Relaxed structures: Pnma GeS(100) on I-42d AgGaSe2(110)

6 cells of GeS(100) on 2 of AgGaSe2(110), with [001] along [1-10]; the film is strained by +1.4% and −4.1% in the plane and +0.5% along its normal. The learned potential PET-MAD placed the film on the substrate, for up to three pairs of terminations. DFT then relaxed up to 6 Å on each side of the interface, with the rest of the substrate held and the rest of the film rigid, and the same atoms of each slab alone.

The interface (22 Ag, 22 Ga, 60 Ge, 60 S and 44 Se atoms), relaxed in r2SCAN+rVV10:
208
Lattice="5.17 6.6954 0 -8.6709 6.6954 0 0 0 64" pbc="T T F"
Se -4.032 6.029 7.636
Se 2.889 6.029 7.636
Se 0 2.494 8.298
Se -1.75 9.19 8.298
Ag -4.598 3.78 8.743
Ag 2.323 3.78 8.743
Ga -2.223 6.889 8.754
Ga 4.698 6.889 8.754
Ag -4.92 6.541 10.053
Ag 2.001 6.541 10.053
Se -0.65 5.835 10.202
Se -2.401 12.53 10.202
Ga -0.903 3.424 10.311
Ga -2.653 10.119 10.311
Se -3.149 2.532 10.5
Se -4.899 9.227 10.5
Se 0.272 2.64 12.296
Se -1.478 9.336 12.296
Ag -0.018 0.014 12.441
Ag -1.768 6.71 12.441
Ga -6.093 10.031 12.431
Ga 0.827 10.031 12.431
Se -4.227 5.754 12.523
Se 2.694 5.754 12.523
Se -5.082 9.103 14.411
Se 1.839 9.103 14.411
Ag -0.875 3.348 14.541
Ga -5.211 6.695 14.541
Ga 1.71 6.695 14.541
Ag -2.626 10.043 14.541
Se -7.508 5.961 14.671
Se -0.587 5.961 14.671
Se -4.047 5.961 16.526
Se 2.873 5.961 16.526
Ga 0 0 16.656
Ag -4.336 3.348 16.656
Ag 2.585 3.348 16.656
Ga -1.75 6.695 16.656
Se 0.129 2.408 16.786
Se -1.621 9.103 16.786
Se -0.746 5.755 18.641
Se -2.497 12.451 18.641
Ga -0.875 3.348 18.771
Ag -5.211 6.695 18.771
Ag 1.71 6.695 18.771
Ga -2.626 10.043 18.771
Se -3.172 2.614 18.901
Se -4.923 9.309 18.901
Se 0.288 2.614 20.756
Se -1.462 9.309 20.756
Ag 0 0 20.886
Ga -4.335 3.348 20.886
Ga 2.585 3.348 20.886
Ag -1.75 6.695 20.886
Se -4.206 5.755 21.016
Se 2.714 5.755 21.016
Se -5.082 9.103 22.87
Se 1.839 9.103 22.87
Ag -0.875 3.348 23.001
Ga -5.211 6.695 23.001
Ga 1.71 6.695 23.001
Ag -2.626 10.043 23.001
Se -7.508 5.961 23.131
Se -0.587 5.961 23.131
Se 2.931 5.906 24.926
Se -4.057 5.991 25.002
Ag -4.349 3.376 25.116
Ga -8.634 6.701 25.135
Ga -1.747 6.713 25.106
Se 0.182 2.406 25.212
Ag -5.987 9.972 25.226
Se -1.645 9.129 25.27
Se -0.746 5.71 27.049
Ga -0.885 3.292 27.188
Ag 1.815 6.331 27.233
Se 2.038 9.077 27.249
Se -2.616 12.483 27.209
Ga -2.679 10.065 27.261
Ag -5.226 6.401 27.351
Se -4.911 9.134 27.488
Ga -4.495 3.712 28.623
Ga 2.329 3.786 28.828
Ag -1.978 6.988 28.988
Se 0.221 2.749 29.245
Se -1.444 9.503 29.259
Se -4.132 5.743 29.613
Se 2.655 5.911 29.612
Ag -0.021 0.065 29.682
Ge -2.172 2.356 32.301
Ge -5.089 4.572 32.333
Ge 0.424 5.697 32.301
Ge -7.909 6.912 32.255
Ge -2.479 7.926 32.3
Ge -5.37 10.198 32.317
S -2.657 4.715 32.626
S -5.549 6.981 32.604
S -0.064 8.087 32.57
S -2.96 10.304 32.582
S 0.247 2.515 32.658
S 2.813 5.84 32.74
S -3.118 13.084 34.567
S -2.503 1.938 34.652
S -5.402 4.175 34.726
S 0.072 5.283 34.678
S -2.813 7.51 34.66
S -5.695 9.746 34.661
Ge 0.246 8.497 34.946
Ge -2.641 10.719 34.946
Ge 0.566 2.929 35.018
Ge -2.336 5.138 34.981
Ge -5.229 7.376 34.973
Ge 3.159 6.275 35.051
Ge -1.487 3.26 37.623
Ge -4.377 5.491 37.623
Ge 1.099 6.607 37.623
Ge -7.267 7.723 37.623
Ge -1.792 8.839 37.623
Ge -4.682 11.071 37.623
S -1.011 0.89 37.913
S -3.901 3.122 37.913
S 1.574 4.237 37.913
S -6.792 5.353 37.913
S -1.316 6.469 37.913
S -4.207 8.701 37.913
S -1.162 3.678 40.004
S -4.053 5.91 40.004
S 1.423 7.026 40.004
S -6.943 8.142 40.004
S -1.468 9.258 40.004
S -4.358 11.489 40.004
Ge 1.251 3.815 40.293
Ge -1.64 6.047 40.293
Ge 3.836 7.163 40.293
Ge -4.53 8.279 40.293
Ge 0.946 9.395 40.293
Ge -1.945 11.627 40.293
Ge -2.169 2.415 42.912
Ge -5.059 4.647 42.912
Ge 0.416 5.763 42.912
Ge -7.95 6.879 42.912
Ge -2.474 7.995 42.912
Ge -5.365 10.227 42.912
S 0.246 2.553 43.194
S -2.644 4.785 43.194
S 2.831 5.901 43.194
S -5.534 7.017 43.194
S -0.059 8.133 43.194
S -2.949 10.364 43.194
S -2.49 1.997 45.289
S -5.38 4.229 45.289
S 0.095 5.344 45.289
S -8.271 6.46 45.289
S -2.795 7.576 45.289
S -5.686 9.808 45.289
Ge 0.57 2.975 45.575
Ge -2.321 5.206 45.575
Ge 3.155 6.322 45.575
Ge -5.211 7.438 45.575
Ge 0.264 8.554 45.575
Ge -2.626 10.786 45.575
Ge -1.487 3.26 48.199
Ge -4.377 5.491 48.199
Ge 1.099 6.607 48.199
Ge -7.267 7.723 48.199
Ge -1.792 8.839 48.199
Ge -4.682 11.071 48.199
S -1.011 0.89 48.488
S -3.901 3.122 48.488
S 1.574 4.237 48.488
S -6.792 5.353 48.488
S -1.316 6.469 48.488
S -4.207 8.701 48.488
S -1.162 3.678 50.58
S -4.053 5.91 50.58
S 1.423 7.026 50.58
S -6.943 8.142 50.58
S -1.468 9.258 50.58
S -4.358 11.489 50.58
Ge 1.251 3.815 50.869
Ge -1.64 6.047 50.869
Ge 3.836 7.163 50.869
Ge -4.53 8.279 50.869
Ge 0.946 9.395 50.869
Ge -1.945 11.627 50.869
Ge -2.22 2.3 53.626
Ge -5.11 4.532 53.626
Ge 0.365 5.647 53.626
Ge -8 6.763 53.626
Ge -2.525 7.879 53.626
Ge -5.415 10.111 53.626
S 0.201 2.447 53.912
S -2.69 4.678 53.912
S 2.786 5.794 53.912
S -5.58 6.91 53.912
S -0.105 8.026 53.912
S -2.995 10.258 53.912
S 0.045 5.228 55.973
S -2.846 7.46 55.973
S 2.63 8.576 55.973
S -5.736 9.692 55.973
S -0.261 10.808 55.973
S -3.151 13.04 55.973
Ge 0.509 2.846 56.268
Ge -2.382 5.078 56.268
Ge 3.094 6.194 56.268
Ge -5.272 7.31 56.268
Ge 0.203 8.426 56.268
Ge -2.687 10.658 56.268

The strained slab of Pnma GeS(100) alone (60 Ge and 60 S atoms), relaxed in r2SCAN+rVV10:
120
Lattice="5.17 6.6954 0 -8.6709 6.6954 0 0 0 38.4" pbc="T T F"
Ge -2.189 2.367 7.229
Ge -5.079 4.599 7.229
Ge 0.396 5.715 7.229
Ge -7.97 6.83 7.229
Ge -2.494 7.946 7.229
Ge -5.385 10.179 7.23
S 0.228 2.51 7.505
S -2.662 4.742 7.505
S 2.813 5.858 7.505
S -5.553 6.974 7.505
S -0.077 8.09 7.505
S -2.967 10.321 7.505
S -2.503 1.96 9.575
S -5.394 4.192 9.575
S 0.081 5.308 9.575
S -8.284 6.424 9.575
S -2.809 7.54 9.576
S -5.699 9.771 9.576
Ge 0.555 2.933 9.86
Ge -2.336 5.165 9.859
Ge 3.14 6.281 9.859
Ge -5.226 7.397 9.86
Ge 0.25 8.513 9.859
Ge -2.641 10.745 9.859
Ge -1.459 3.32 12.572
Ge -4.349 5.551 12.572
Ge 1.126 6.667 12.572
Ge -7.24 7.783 12.572
Ge -1.764 8.899 12.572
Ge -4.655 11.131 12.572
S -0.984 0.95 12.861
S -3.874 3.182 12.861
S 1.601 4.297 12.861
S -6.764 5.413 12.861
S -1.289 6.529 12.861
S -4.179 8.761 12.861
S -1.135 3.738 14.953
S -4.026 5.97 14.953
S 1.45 7.086 14.953
S -6.916 8.202 14.953
S -1.44 9.318 14.953
S -4.331 11.55 14.953
Ge 1.278 3.875 15.241
Ge -1.612 6.107 15.241
Ge 3.863 7.223 15.241
Ge -4.503 8.339 15.241
Ge 0.973 9.455 15.241
Ge -1.918 11.687 15.241
Ge -2.142 2.475 17.86
Ge -5.032 4.707 17.86
Ge 0.443 5.823 17.86
Ge -7.922 6.939 17.86
Ge -2.447 8.055 17.86
Ge -5.337 10.287 17.86
S 0.274 2.613 18.142
S -2.617 4.845 18.142
S 2.859 5.961 18.142
S -5.507 7.077 18.142
S -0.032 8.193 18.142
S -2.922 10.424 18.142
S -2.463 2.057 20.238
S -5.353 4.288 20.238
S 0.122 5.404 20.238
S -8.243 6.52 20.238
S -2.768 7.636 20.238
S -5.658 9.868 20.238
Ge 0.597 3.035 20.523
Ge -2.293 5.266 20.523
Ge 3.182 6.382 20.523
Ge -5.184 7.498 20.523
Ge 0.292 8.614 20.523
Ge -2.599 10.846 20.523
Ge -1.459 3.32 23.147
Ge -4.349 5.551 23.147
Ge 1.126 6.667 23.147
Ge -7.24 7.783 23.147
Ge -1.764 8.899 23.147
Ge -4.655 11.131 23.147
S -0.984 0.95 23.436
S -3.874 3.182 23.436
S 1.601 4.297 23.436
S -6.764 5.413 23.436
S -1.289 6.529 23.436
S -4.179 8.761 23.436
S -1.135 3.738 25.528
S -4.026 5.97 25.528
S 1.45 7.086 25.528
S -6.916 8.202 25.528
S -1.44 9.318 25.528
S -4.331 11.55 25.528
Ge 1.278 3.875 25.817
Ge -1.612 6.107 25.817
Ge 3.863 7.223 25.817
Ge -4.503 8.339 25.817
Ge 0.973 9.455 25.817
Ge -1.918 11.687 25.817
Ge -2.192 2.36 28.575
Ge -5.083 4.591 28.575
Ge 0.393 5.707 28.575
Ge -7.973 6.823 28.575
Ge -2.498 7.939 28.575
Ge -5.388 10.171 28.575
S 0.228 2.507 28.86
S -2.662 4.739 28.86
S 2.813 5.854 28.86
S -5.553 6.97 28.86
S -0.077 8.086 28.86
S -2.968 10.318 28.86
S -2.513 1.941 30.921
S -5.403 4.172 30.921
S 0.072 5.288 30.921
S -8.294 6.404 30.921
S -2.818 7.52 30.921
S -5.709 9.752 30.921
Ge 0.536 2.906 31.216
Ge -2.354 5.138 31.216
Ge 3.121 6.254 31.216
Ge -5.245 7.37 31.216
Ge 0.231 8.486 31.216
Ge -2.66 10.718 31.216
